Relaxed point defects in Mg2Pd6B (P-62m)

Each is one defect in a periodic cell, named by the atoms that it adds and removes. Nearby atoms may have rearranged, and its site needn't be the most stable one. Unless it was free, the lattice is the bulk crystal's, which may come from another functional.

One Mg vacancy (B9Mg17Pd54), relaxed in r2SCAN:
80
Lattice="7.1248 0 -8.6981 -3.5624 6.1703 -8.6981 0 0 26.0943" pbc="T T T"
B 3.534 6.162 -15.953
Pd 2.764 4.743 -11.567
Mg 0 4.114 -8.7
Pd 2.765 4.741 -8.696
Pd 0.751 6.167 -7.252
Mg 3.576 2.083 -5.813
Mg 0 4.114 -5.791
Pd 2.766 4.743 -5.825
B -3.558 6.166 -4.352
B 3.557 6.169 -4.352
Pd 4.311 0.011 -4.347
Pd 1.392 2.448 -4.346
Pd -2.138 3.741 -4.346
Pd 0.746 6.152 -4.346
Pd 6.3 1.425 -2.91
Mg 3.524 2.064 -2.888
Pd 2.734 4.747 -2.9
Pd -1.916 6.165 -2.9
Mg 0 4.114 -2.843
Pd 4.965 3.733 -1.455
Pd 4.311 0 -1.449
Pd 1.383 2.536 -1.386
Pd -2.058 3.705 -1.386
Pd 0.675 6.1 -1.386
Pd 1.637 0.025 0.002
Pd -0.801 1.445 -0.004
Pd 6.301 1.426 0.001
Mg 3.563 2.056 -0.001
Pd 2.712 4.754 -0.004
Pd -1.911 6.142 -0.004
Pd 1.388 2.539 1.384
Pd -2.057 3.699 1.384
Pd 4.964 3.735 1.446
Pd 0.669 6.103 1.384
Mg 0 4.114 2.843
Pd 1.634 0.024 2.873
Pd -0.812 1.43 2.885
Pd 6.295 1.427 2.917
Mg 3.533 2.055 2.885
Pd 2.73 4.752 2.885
Pd -1.918 6.159 2.885
Pd 1.407 2.452 4.337
Pd -2.143 3.726 4.337
Pd 0.736 6.163 4.337
Pd 4.959 3.728 4.351
Pd 6.288 1.405 5.829
Mg 3.575 2.02 5.81
Mg 0 4.114 5.788
Pd 2.741 4.743 5.788
B 0.012 0.026 7.248
Pd 1.409 2.434 7.243
B -3.546 6.147 7.248
B 3.534 6.167 7.248
Pd 6.285 1.405 8.7
Mg 3.563 2.058 8.697
Mg 0 4.114 8.696
Pd 2.74 4.744 8.699
B 0.007 0.029 10.141
Pd 1.409 2.432 10.144
B -3.541 6.149 10.141
Pd 6.287 1.403 11.571
Mg 3.579 2.032 11.583
Mg 0 4.114 11.599
Pd 2.742 4.738 11.616
Pd 1.417 2.431 13.049
Pd 1.647 0.002 14.486
Mg 3.588 2.086 14.508
Mg 0 4.114 14.487
Pd 4.313 0.004 15.941
Pd 1.406 2.437 15.947
Pd -2.155 3.734 15.947
Pd 1.647 0.001 17.397
Mg 3.561 2.057 17.395
Pd 4.315 0.004 18.843
Pd 1.403 2.436 18.842
Pd -2.154 3.737 18.842
Pd 1.651 0.005 20.314
B 0.001 0.006 21.742
Pd 1.635 0.022 23.225
Pd -0.818 1.429 23.194
